Relaxed structures: P63/mcm Zr5Si3(10-10) on Fm-3m ThP(100)

3 cells of Zr5Si3(10-10) on 8 of ThP(100), with [1-210] along [011]; the film is strained by +3.7% and −0.6% in the plane and −0.9% along its normal. The learned potential PET-MAD placed the film on the substrate, for up to three pairs of terminations. DFT then relaxed up to 6 Å on each side of the interface, with the rest of the substrate held and the rest of the film rigid, and the same atoms of each slab alone.

The interface (32 P, 36 Si, 32 Th and 60 Zr atoms), relaxed in r2SCAN+rVV10:
160
Lattice="8.2794 0 0 0 16.5589 0 0 0 36" pbc="T T F"
P 0.01 4.136 6.538
P 4.149 4.136 6.538
P 0.01 8.276 6.538
P 4.149 8.276 6.538
P 0.01 12.415 6.538
P 4.149 12.415 6.538
P 0.01 16.555 6.538
P 4.149 16.555 6.538
Th 2.078 2.066 6.744
Th 6.217 2.066 6.744
Th 2.078 6.206 6.744
Th 6.217 6.206 6.744
Th 2.078 10.346 6.744
Th 6.217 10.346 6.744
Th 2.078 14.485 6.744
Th 6.217 14.485 6.744
Th 0.003 0.001 9.531
Th 4.143 0.001 9.531
P 2.072 2.07 9.521
P 6.212 2.07 9.521
Th 0.003 4.141 9.531
Th 4.143 4.141 9.531
P 2.072 6.209 9.521
P 6.212 6.209 9.521
Th 0.003 8.28 9.531
Th 4.143 8.28 9.531
P 2.072 10.349 9.521
P 6.212 10.349 9.521
Th 0.003 12.42 9.531
Th 4.143 12.42 9.531
P 2.072 14.489 9.521
P 6.212 14.489 9.521
P 4.148 -0.001 12.448
P 8.276 0.003 12.427
Th 2.093 2.07 12.394
P 4.148 4.141 12.448
P 8.276 4.137 12.427
Th 6.211 6.21 12.44
P 4.147 8.283 12.427
P 8.274 8.279 12.448
Th 2.05 10.35 12.394
P 4.147 12.416 12.427
P 8.274 12.421 12.448
Th 6.211 14.489 12.44
Th 6.193 2.07 12.495
Th 2.072 6.21 12.455
Th 6.23 10.349 12.495
Th 2.072 14.489 12.455
P 2.157 2.07 15.202
P 1.986 10.349 15.202
Th 8.242 0.094 15.256
Th 8.241 4.045 15.255
P 6.211 6.21 15.293
Th 4.179 8.374 15.256
Th 4.181 12.325 15.255
P 6.211 14.489 15.293
Th 4.112 4.266 15.389
Th 0.032 8.151 15.388
Th 0.031 12.545 15.388
Th 4.111 16.431 15.388
P 2.071 6.208 15.45
P 2.071 14.488 15.45
P 6.096 2.069 15.621
P 6.326 10.348 15.62
Zr 2.968 2.066 17.708
Zr 1.099 5.001 17.743
Zr 3.044 7.412 17.743
Zr 1.175 10.346 17.708
Zr 3.044 13.28 17.742
Zr 1.099 15.691 17.744
Zr 6.211 6.206 17.929
Zr 6.211 14.486 17.929
Zr 6.22 0.689 18.126
Zr 6.22 3.444 18.126
Zr 6.203 8.969 18.126
Zr 6.202 11.723 18.126
Si 0.393 2.066 18.508
Si 3.759 4.716 18.474
Si 0.385 7.696 18.474
Si 3.75 10.345 18.508
Si 0.384 12.996 18.474
Si 3.758 15.975 18.474
Si 4.61 2.066 20.043
Si 7.812 10.346 20.043
Si 7.771 4.829 20.059
Si 4.652 7.583 20.059
Si 4.652 13.108 20.058
Si 7.771 15.863 20.059
Zr 2.038 0.684 20.417
Zr 2.038 3.449 20.417
Zr 2.071 6.206 20.413
Zr 2.105 8.963 20.418
Zr 2.106 11.728 20.417
Zr 2.072 14.486 20.414
Zr 7.229 2.066 20.995
Zr 5.158 4.828 20.974
Zr 7.265 7.585 20.974
Zr 5.193 10.346 20.995
Zr 7.265 13.107 20.974
Zr 5.158 15.864 20.974
Si 1.131 2.066 22.703
Zr 4.066 2.064 22.703
Zr 0.079 4.827 22.703
Si 3.011 4.828 22.703
Si 1.131 7.586 22.703
Zr 4.066 7.583 22.703
Zr 0.079 10.347 22.703
Si 3.011 10.347 22.703
Si 1.131 13.106 22.703
Zr 4.066 13.103 22.703
Zr 0.079 15.866 22.703
Si 3.011 15.867 22.703
Zr 7.256 2.067 24.427
Zr 5.166 4.826 24.426
Zr 7.256 7.586 24.427
Zr 5.166 10.346 24.426
Zr 7.256 13.106 24.427
Zr 5.166 15.866 24.426
Zr 2.073 0.687 25.002
Zr 2.072 3.448 25.003
Zr 2.073 6.206 25.002
Zr 2.072 8.967 25.003
Zr 2.073 11.726 25.002
Zr 2.072 14.487 25.003
Si 4.582 2.067 25.355
Si 7.84 4.828 25.357
Si 4.582 7.586 25.355
Si 7.84 10.348 25.357
Si 4.582 13.106 25.355
Si 7.84 15.867 25.357
Si 0.462 2.064 26.916
Si 3.679 4.827 26.917
Si 0.462 7.584 26.916
Si 3.679 10.347 26.917
Si 0.462 13.103 26.916
Si 3.679 15.866 26.917
Zr 6.21 0.685 27.208
Zr 6.21 3.445 27.207
Zr 6.21 6.205 27.208
Zr 6.21 8.965 27.207
Zr 6.21 11.724 27.208
Zr 6.21 14.485 27.207
Zr 3.121 2.068 27.83
Zr 1.021 4.824 27.831
Zr 3.121 7.587 27.83
Zr 1.021 10.344 27.831
Zr 3.121 13.107 27.83
Zr 1.021 15.864 27.831
Si 5.246 2.068 29.462
Zr 8.013 2.068 29.482
Zr 4.408 4.828 29.484
Si 7.172 4.825 29.455
Si 5.246 7.587 29.462
Zr 8.013 7.588 29.482
Zr 4.408 10.348 29.484
Si 7.172 10.345 29.455
Si 5.246 13.107 29.462
Zr 8.013 13.107 29.482
Zr 4.408 15.867 29.484
Si 7.172 15.864 29.455

The strained slab of P63/mcm Zr5Si3(10-10) alone (36 Si and 60 Zr atoms), relaxed in r2SCAN+rVV10:
96
Lattice="8.2794 0 0 0 16.5589 0 0 0 25.6" pbc="T T F"
Zr 3.234 2.063 6.978
Zr 0.91 4.823 6.978
Zr 3.234 7.583 6.978
Zr 0.91 10.343 6.978
Zr 3.234 13.103 6.978
Zr 0.91 15.863 6.978
Zr 6.212 0.683 7.363
Si 0.48 2.063 7.446
Zr 6.212 3.443 7.363
Si 3.664 4.823 7.446
Zr 6.212 6.203 7.363
Si 0.48 7.583 7.446
Zr 6.211 8.963 7.363
Si 3.664 10.343 7.446
Zr 6.212 11.722 7.363
Si 0.48 13.103 7.446
Zr 6.211 14.482 7.363
Si 3.664 15.862 7.446
Si 4.645 2.063 9.286
Si 7.778 4.823 9.286
Si 4.645 7.582 9.286
Si 7.778 10.342 9.286
Si 4.645 13.102 9.286
Si 7.778 15.862 9.286
Zr 2.072 0.683 9.562
Zr 2.072 3.443 9.562
Zr 2.072 6.203 9.562
Zr 2.072 8.963 9.562
Zr 2.072 11.722 9.562
Zr 2.072 14.482 9.562
Zr 7.294 2.063 10.124
Zr 5.129 4.822 10.123
Zr 7.294 7.582 10.124
Zr 5.13 10.342 10.123
Zr 7.294 13.102 10.124
Zr 5.129 15.862 10.123
Si 1.131 2.063 11.885
Zr 4.067 2.06 11.884
Zr 0.08 4.823 11.884
Si 3.012 4.824 11.884
Si 1.131 7.582 11.885
Zr 4.067 7.58 11.884
Zr 0.08 10.343 11.884
Si 3.012 10.344 11.884
Si 1.131 13.102 11.885
Zr 4.067 13.099 11.884
Zr 0.08 15.863 11.884
Si 3.012 15.863 11.884
Zr 7.256 2.063 13.608
Zr 5.167 4.823 13.607
Zr 7.256 7.582 13.608
Zr 5.167 10.342 13.607
Zr 7.256 13.102 13.608
Zr 5.167 15.862 13.607
Zr 2.074 0.683 14.183
Zr 2.072 3.444 14.184
Zr 2.074 6.203 14.183
Zr 2.072 8.964 14.184
Zr 2.074 11.722 14.183
Zr 2.072 14.483 14.184
Si 4.583 2.063 14.537
Si 7.841 4.824 14.538
Si 4.583 7.583 14.537
Si 7.841 10.344 14.538
Si 4.583 13.102 14.537
Si 7.841 15.863 14.538
Si 0.462 2.061 16.098
Si 3.68 4.823 16.099
Si 0.462 7.58 16.098
Si 3.68 10.343 16.099
Si 0.462 13.1 16.098
Si 3.68 15.863 16.099
Zr 6.21 0.682 16.389
Zr 6.211 3.442 16.389
Zr 6.21 6.201 16.389
Zr 6.211 8.961 16.389
Zr 6.21 11.721 16.389
Zr 6.211 14.481 16.389
Zr 3.122 2.064 17.011
Zr 1.022 4.821 17.012
Zr 3.122 7.584 17.011
Zr 1.022 10.34 17.012
Zr 3.122 13.103 17.011
Zr 1.022 15.86 17.012
Si 5.246 2.064 18.643
Si 7.172 4.821 18.636
Si 5.246 7.584 18.643
Si 7.172 10.341 18.636
Si 5.246 13.103 18.643
Si 7.172 15.861 18.636
Zr 8.013 2.064 18.663
Zr 4.409 4.824 18.666
Zr 8.013 7.584 18.663
Zr 4.409 10.344 18.666
Zr 8.013 13.104 18.663
Zr 4.409 15.864 18.666

The interface (32 P, 36 Si, 32 Th and 60 Zr atoms), relaxed in r2SCAN+rVV10:
160
Lattice="8.2794 0 0 0 16.5589 0 0 0 38.4" pbc="T T F"
P 0.01 4.136 7.588
P 4.149 4.136 7.588
P 0.01 8.276 7.588
P 4.149 8.276 7.588
P 0.01 12.415 7.588
P 4.149 12.415 7.588
P 0.01 16.555 7.588
P 4.149 16.555 7.588
Th 2.078 2.066 7.793
Th 6.217 2.066 7.793
Th 2.078 6.206 7.793
Th 6.217 6.206 7.793
Th 2.078 10.346 7.793
Th 6.217 10.346 7.793
Th 2.078 14.485 7.793
Th 6.217 14.485 7.793
Th 0.003 0.001 10.581
Th 4.143 0.001 10.581
P 2.072 2.07 10.57
P 6.212 2.07 10.57
Th 0.003 4.141 10.581
Th 4.143 4.141 10.581
P 2.072 6.209 10.57
P 6.212 6.209 10.57
Th 0.003 8.28 10.581
Th 4.143 8.28 10.581
P 2.072 10.349 10.57
P 6.212 10.349 10.57
Th 0.003 12.42 10.581
Th 4.143 12.42 10.581
P 2.072 14.489 10.57
P 6.212 14.489 10.57
P 8.268 4.102 13.445
P 8.265 8.225 13.444
P 8.271 12.37 13.448
Th 2.075 2.015 13.457
Th 6.198 2.02 13.492
Th 2.079 6.164 13.483
Th 6.187 6.161 13.539
Th 2.071 10.299 13.472
Th 6.189 10.295 13.494
P 4.137 12.376 13.505
Th 2.068 14.441 13.469
Th 6.207 14.442 13.508
P 4.139 16.504 13.483
P 8.275 16.511 13.462
P 4.138 4.091 13.597
P 4.128 8.229 13.651
Th 0.038 4.014 16.293
Th 0.029 8.203 16.299
Th 0.014 12.341 16.286
Th 0.038 16.445 16.313
P 2.087 1.885 16.366
P 6.237 1.992 16.373
P 2.019 6.095 16.401
P 6.228 10.219 16.367
P 2.039 10.358 16.402
Th 4.154 12.313 16.416
Th 4.168 16.474 16.395
P 2.115 14.386 16.52
Th 4.089 4.053 16.587
P 6.258 6.1 16.593
P 6.225 14.374 16.608
Th 4.061 8.185 16.696
Si 0.912 14.198 18.748
Zr 6.657 1.796 19.036
Si 0.953 3.181 18.985
Si 0.991 8.596 19.018
Zr 6.659 10.016 19.035
Si 4.157 5.933 19.079
Si 4.155 0.399 19.2
Zr 6.665 4.534 19.21
Zr 6.685 7.266 19.191
Si 4.162 11.372 19.153
Zr 6.682 12.804 19.187
Zr 6.685 15.55 19.169
Zr 1.501 5.9 19.264
Zr 1.471 11.312 19.366
Zr 1.489 0.425 19.582
Zr 3.613 14.164 19.938
Zr 3.597 3.179 20.04
Zr 3.6 8.611 20.1
Si 7.852 5.893 21.449
Si 7.832 11.404 21.424
Si 7.799 0.374 21.46
Si 5.902 3.109 21.537
Si 5.923 8.664 21.541
Zr 0.584 14.17 21.485
Si 5.888 14.165 21.522
Zr 4.942 0.365 21.629
Zr 0.522 3.13 21.566
Zr 4.942 5.892 21.6
Zr 0.539 8.65 21.575
Zr 4.94 11.405 21.612
Zr 1.742 0.372 23.171
Zr 1.749 5.884 23.175
Zr 1.742 11.405 23.172
Zr 3.788 3.125 23.295
Zr 3.801 8.645 23.311
Zr 3.781 14.167 23.275
Zr 6.909 1.746 23.826
Zr 6.907 4.506 23.826
Zr 6.909 7.266 23.826
Zr 6.907 10.026 23.826
Zr 6.909 12.785 23.826
Zr 6.907 15.546 23.826
Si 4.382 0.369 24.196
Si 1.151 3.13 24.195
Si 4.382 5.889 24.196
Si 1.151 8.65 24.195
Si 4.382 11.409 24.196
Si 1.151 14.169 24.195
Si 0.243 0.369 25.717
Si 5.29 3.126 25.718
Si 0.243 5.889 25.717
Si 5.29 8.645 25.718
Si 0.243 11.408 25.717
Si 5.29 14.165 25.718
Zr 2.767 1.747 26.089
Zr 2.767 4.507 26.089
Zr 2.767 7.267 26.089
Zr 2.767 10.026 26.089
Zr 2.767 12.786 26.089
Zr 2.767 15.546 26.089
Zr 5.869 0.365 26.656
Zr 7.942 3.126 26.657
Zr 5.869 5.885 26.656
Zr 7.942 8.645 26.657
Zr 5.869 11.405 26.656
Zr 7.942 14.165 26.657
Zr 0.778 0.366 28.349
Zr 4.756 3.125 28.349
Zr 0.778 5.885 28.349
Zr 4.756 8.645 28.349
Zr 0.778 11.405 28.349
Zr 4.756 14.164 28.349
Si 3.756 0.367 28.396
Si 1.778 3.127 28.396
Si 3.756 5.887 28.396
Si 1.778 8.646 28.396
Si 3.756 11.407 28.396
Si 1.778 14.166 28.396
Zr 5.864 0.371 30.152
Zr 7.95 3.126 30.157
Zr 5.864 5.891 30.152
Zr 7.95 8.646 30.157
Zr 5.864 11.411 30.152
Zr 7.95 14.165 30.157
Zr 2.768 1.75 30.62
Zr 2.765 4.507 30.619
Zr 2.768 7.27 30.62
Zr 2.765 10.027 30.619
Zr 2.768 12.79 30.62
Zr 2.765 15.546 30.619
Si 0.252 0.367 30.985
Si 5.281 3.129 30.985
Si 0.252 5.886 30.985
Si 5.281 8.649 30.985
Si 0.252 11.406 30.985
Si 5.281 14.169 30.985

The strained slab of P63/mcm Zr5Si3(10-10) alone (36 Si and 60 Zr atoms), relaxed in r2SCAN+rVV10:
96
Lattice="8.2794 0 0 0 16.5589 0 0 0 25.6" pbc="T T F"
Si 4.386 0.059 6.766
Si 1.108 2.818 6.766
Si 4.386 5.578 6.766
Si 1.108 8.338 6.766
Si 4.386 11.098 6.766
Si 1.108 13.857 6.766
Zr 6.886 1.439 7.111
Zr 6.886 4.198 7.112
Zr 6.886 6.959 7.111
Zr 6.886 9.718 7.112
Zr 6.886 12.478 7.111
Zr 6.886 15.237 7.112
Zr 1.735 0.059 7.624
Zr 3.761 2.818 7.619
Zr 1.735 5.578 7.624
Zr 3.761 8.338 7.619
Zr 1.735 11.098 7.624
Zr 3.761 13.857 7.619
Zr 4.951 0.059 9.402
Si 7.876 0.059 9.365
Zr 0.541 2.818 9.402
Si 5.896 2.818 9.365
Zr 4.951 5.578 9.402
Si 7.876 5.578 9.365
Zr 0.541 8.338 9.402
Si 5.896 8.338 9.365
Zr 4.951 11.098 9.402
Si 7.876 11.098 9.365
Zr 0.541 13.858 9.402
Si 5.896 13.858 9.365
Zr 1.73 0.06 11.093
Zr 3.762 2.819 11.093
Zr 1.73 5.579 11.093
Zr 3.762 8.339 11.093
Zr 1.73 11.099 11.093
Zr 3.762 13.858 11.093
Zr 6.887 1.438 11.67
Zr 6.886 4.198 11.669
Zr 6.887 6.957 11.67
Zr 6.886 9.717 11.669
Zr 6.887 12.477 11.67
Zr 6.886 15.237 11.669
Si 4.361 0.061 12.039
Si 1.13 2.822 12.039
Si 4.361 5.581 12.039
Si 1.13 8.341 12.039
Si 4.361 11.1 12.039
Si 1.13 13.861 12.039
Si 0.222 0.061 13.561
Si 5.269 2.817 13.561
Si 0.222 5.58 13.561
Si 5.269 8.337 13.561
Si 0.222 11.1 13.561
Si 5.269 13.857 13.561
Zr 2.746 1.439 13.933
Zr 2.745 4.199 13.932
Zr 2.746 6.958 13.933
Zr 2.745 9.718 13.932
Zr 2.746 12.478 13.933
Zr 2.745 15.238 13.932
Zr 5.848 0.057 14.5
Zr 7.921 2.817 14.501
Zr 5.848 5.577 14.5
Zr 7.921 8.337 14.501
Zr 5.848 11.096 14.5
Zr 7.921 13.856 14.501
Zr 0.757 0.057 16.193
Si 3.735 0.059 16.239
Si 1.756 2.818 16.24
Zr 4.735 2.817 16.193
Zr 0.757 5.577 16.193
Si 3.735 5.579 16.239
Si 1.756 8.338 16.24
Zr 4.735 8.336 16.193
Zr 0.757 11.097 16.193
Si 3.735 11.098 16.239
Si 1.756 13.857 16.24
Zr 4.735 13.856 16.193
Zr 5.842 0.063 17.996
Zr 7.928 2.818 18
Zr 5.842 5.582 17.996
Zr 7.928 8.337 18
Zr 5.842 11.102 17.996
Zr 7.928 13.857 18
Zr 2.746 1.442 18.464
Zr 2.744 4.199 18.463
Zr 2.746 6.961 18.464
Zr 2.744 9.718 18.463
Zr 2.746 12.481 18.464
Zr 2.744 15.238 18.463
Si 0.23 0.058 18.829
Si 5.259 2.821 18.828
Si 0.23 5.578 18.829
Si 5.259 8.341 18.828
Si 0.23 11.098 18.829
Si 5.259 13.86 18.828

The interface (32 P, 36 Si, 32 Th and 60 Zr atoms), relaxed in r2SCAN+rVV10:
160
Lattice="8.2794 0 0 0 16.5589 0 0 0 38.4" pbc="T T F"
P 0.01 4.136 7.685
P 4.149 4.136 7.685
P 0.01 8.276 7.685
P 4.149 8.276 7.685
P 0.01 12.415 7.685
P 4.149 12.415 7.685
P 0.01 16.555 7.685
P 4.149 16.555 7.685
Th 2.078 2.066 7.89
Th 6.217 2.066 7.89
Th 2.078 6.206 7.89
Th 6.217 6.206 7.89
Th 2.078 10.346 7.89
Th 6.217 10.346 7.89
Th 2.078 14.485 7.89
Th 6.217 14.485 7.89
Th 0.003 0.001 10.678
Th 4.143 0.001 10.678
P 2.072 2.07 10.667
P 6.212 2.07 10.667
Th 0.003 4.141 10.678
Th 4.143 4.141 10.678
P 2.072 6.209 10.667
P 6.212 6.209 10.667
Th 0.003 8.28 10.678
Th 4.143 8.28 10.678
P 2.072 10.349 10.667
P 6.212 10.349 10.667
Th 0.003 12.42 10.678
Th 4.143 12.42 10.678
P 2.072 14.489 10.667
P 6.212 14.489 10.667
P 4.128 4.14 13.503
P 4.156 12.419 13.504
P 4.142 0 13.562
Th 2.055 2.078 13.601
Th 6.22 2.053 13.552
Th 2.054 6.201 13.601
Th 6.219 6.226 13.552
P 4.142 8.28 13.562
Th 2.064 10.333 13.552
Th 6.23 10.357 13.601
Th 2.064 14.505 13.552
Th 6.23 14.481 13.601
P 0.002 0 13.706
P 8.274 4.14 13.66
P 0.002 8.279 13.706
P 0.01 12.419 13.661
Th 4.253 4.14 16.31
Th 4.033 12.419 16.31
P 6.238 1.988 16.419
P 6.239 6.289 16.418
Th 4.144 8.277 16.441
P 2.049 10.267 16.419
P 2.047 14.568 16.418
Th 4.143 16.557 16.441
P 2.055 2.241 16.581
Th 8.153 4.138 16.617
P 2.054 6.036 16.582
P 6.231 10.52 16.581
Th 0.134 12.417 16.621
P 6.232 14.316 16.583
Th 0.004 -0.001 16.701
Th 0.002 8.279 16.701
Si 3.174 1.271 19.013
Zr 6.007 1.499 19.012
Zr 2.237 4.132 18.962
Zr 6.008 6.77 19.012
Si 3.175 6.996 19.011
Si 5.115 9.55 19.013
Zr 2.281 9.778 19.012
Zr 6.051 12.412 18.962
Zr 2.28 15.049 19.012
Si 5.114 15.276 19.011
Si 5.064 4.135 19.144
Si 3.225 12.414 19.144
Zr 1.011 1.349 20.664
Zr 7.255 4.134 20.723
Zr 1.012 6.918 20.663
Zr 7.279 9.629 20.663
Zr 1.034 12.413 20.723
Zr 7.278 15.198 20.662
Zr 4.1 2.743 21.284
Zr 4.1 5.524 21.283
Zr 4.145 8.273 21.336
Zr 4.19 11.023 21.283
Zr 4.19 13.804 21.283
Zr 4.145 16.553 21.336
Si 6.666 1.385 21.646
Si 1.602 4.133 21.614
Si 6.666 6.883 21.646
Si 1.624 9.664 21.646
Si 6.687 12.413 21.615
Si 1.623 15.162 21.646
Si 2.511 1.373 23.163
Si 5.754 4.134 23.16
Si 2.511 6.893 23.163
Si 5.779 9.654 23.163
Si 2.535 12.412 23.16
Si 5.779 15.173 23.163
Zr 0.005 2.755 23.534
Zr 0.005 5.513 23.533
Zr 0.005 8.274 23.524
Zr 0.005 11.034 23.534
Zr 0.005 13.793 23.534
Zr 0.005 16.553 23.524
Zr 5.189 1.375 24.104
Zr 3.1 4.131 24.103
Zr 5.189 6.895 24.104
Zr 3.1 9.651 24.103
Zr 5.189 12.414 24.104
Zr 3.1 15.171 24.103
Zr 2.001 1.372 25.828
Si 7.345 1.375 25.828
Si 0.946 4.136 25.827
Zr 6.293 4.136 25.828
Zr 2.001 6.892 25.828
Si 7.345 6.895 25.828
Si 0.946 9.656 25.827
Zr 6.293 9.655 25.828
Zr 2.001 12.411 25.828
Si 7.345 12.414 25.828
Si 0.946 15.176 25.827
Zr 6.293 15.175 25.828
Zr 5.195 1.375 27.561
Zr 3.093 4.136 27.56
Zr 5.195 6.895 27.561
Zr 3.093 9.655 27.56
Zr 5.195 12.415 27.561
Zr 3.093 15.175 27.56
Zr 0.004 2.755 28.143
Zr 0.006 5.514 28.142
Zr 0.004 8.274 28.143
Zr 0.006 11.034 28.142
Zr 0.004 13.794 28.143
Zr 0.006 16.553 28.142
Si 2.563 1.377 28.452
Si 5.727 4.139 28.452
Si 2.563 6.897 28.452
Si 5.727 9.658 28.452
Si 2.563 12.416 28.452
Si 5.727 15.178 28.452
Si 6.689 1.377 30.133
Si 1.604 4.136 30.129
Si 6.689 6.896 30.133
Si 1.604 9.656 30.129
Si 6.689 12.416 30.133
Si 1.604 15.175 30.129
Zr 4.144 0 30.346
Zr 4.145 2.755 30.346
Zr 4.144 5.519 30.346
Zr 4.145 8.275 30.346
Zr 4.144 11.039 30.346
Zr 4.145 13.795 30.346
Zr 1.097 1.375 30.778
Zr 7.192 4.137 30.777
Zr 1.097 6.895 30.778
Zr 7.192 9.657 30.777
Zr 1.097 12.414 30.778
Zr 7.192 15.176 30.777

The strained slab of P63/mcm Zr5Si3(10-10) alone (36 Si and 60 Zr atoms), relaxed in r2SCAN+rVV10:
96
Lattice="8.2794 0 0 0 16.5589 0 0 0 25.6" pbc="T T F"
Si 3.158 1.371 6.932
Zr 5.867 1.371 6.906
Zr 2.432 4.131 6.906
Si 5.14 4.131 6.931
Si 3.158 6.891 6.932
Zr 5.867 6.891 6.906
Zr 2.431 9.651 6.906
Si 5.139 9.65 6.931
Si 3.158 12.411 6.932
Zr 5.867 12.41 6.906
Zr 2.431 15.17 6.906
Si 5.139 15.17 6.931
Zr 1.056 1.371 8.598
Zr 7.242 4.131 8.598
Zr 1.056 6.891 8.598
Zr 7.242 9.651 8.598
Zr 1.056 12.41 8.598
Zr 7.242 15.17 8.598
Zr 4.149 2.751 9.19
Zr 4.149 5.511 9.19
Zr 4.149 8.271 9.19
Zr 4.149 11.03 9.19
Zr 4.149 13.79 9.19
Zr 4.149 16.55 9.19
Si 6.683 1.371 9.482
Si 1.615 4.131 9.481
Si 6.683 6.891 9.482
Si 1.615 9.651 9.481
Si 6.683 12.411 9.482
Si 1.615 15.17 9.481
Si 2.533 1.37 11.062
Si 5.765 4.131 11.063
Si 2.533 6.889 11.062
Si 5.765 9.651 11.063
Si 2.533 12.409 11.062
Si 5.765 15.17 11.063
Zr 0.01 2.751 11.408
Zr 0.009 5.511 11.407
Zr 0.01 8.271 11.408
Zr 0.009 11.031 11.407
Zr 0.01 13.791 11.408
Zr 0.009 16.55 11.407
Zr 5.193 1.372 11.992
Zr 3.105 4.128 11.991
Zr 5.193 6.892 11.992
Zr 3.105 9.648 11.991
Zr 5.193 12.411 11.992
Zr 3.105 15.168 11.991
Zr 2.005 1.369 13.716
Si 7.349 1.372 13.716
Si 0.95 4.134 13.716
Zr 6.297 4.133 13.716
Zr 2.005 6.889 13.716
Si 7.349 6.892 13.716
Si 0.95 9.653 13.716
Zr 6.297 9.653 13.716
Zr 2.005 12.409 13.716
Si 7.349 12.411 13.716
Si 0.95 15.173 13.716
Zr 6.297 15.172 13.716
Zr 5.199 1.373 15.449
Zr 3.098 4.133 15.448
Zr 5.199 6.892 15.449
Zr 3.098 9.652 15.448
Zr 5.199 12.412 15.449
Zr 3.098 15.172 15.448
Zr 0.009 2.752 16.031
Zr 0.01 5.511 16.03
Zr 0.009 8.271 16.031
Zr 0.01 11.031 16.03
Zr 0.009 13.791 16.031
Zr 0.01 16.551 16.03
Si 2.567 1.374 16.34
Si 5.732 4.136 16.341
Si 2.567 6.894 16.34
Si 5.732 9.655 16.341
Si 2.567 12.414 16.34
Si 5.732 15.175 16.341
Si 6.693 1.374 18.021
Si 1.609 4.133 18.017
Si 6.693 6.893 18.021
Si 1.609 9.653 18.017
Si 6.693 12.413 18.021
Si 1.609 15.172 18.017
Zr 4.15 2.752 18.235
Zr 4.148 5.516 18.235
Zr 4.15 8.272 18.235
Zr 4.148 11.036 18.235
Zr 4.15 13.792 18.235
Zr 4.148 16.555 18.235
Zr 1.101 1.372 18.666
Zr 7.197 4.134 18.665
Zr 1.101 6.892 18.666
Zr 7.197 9.654 18.665
Zr 1.101 12.411 18.666
Zr 7.197 15.173 18.665
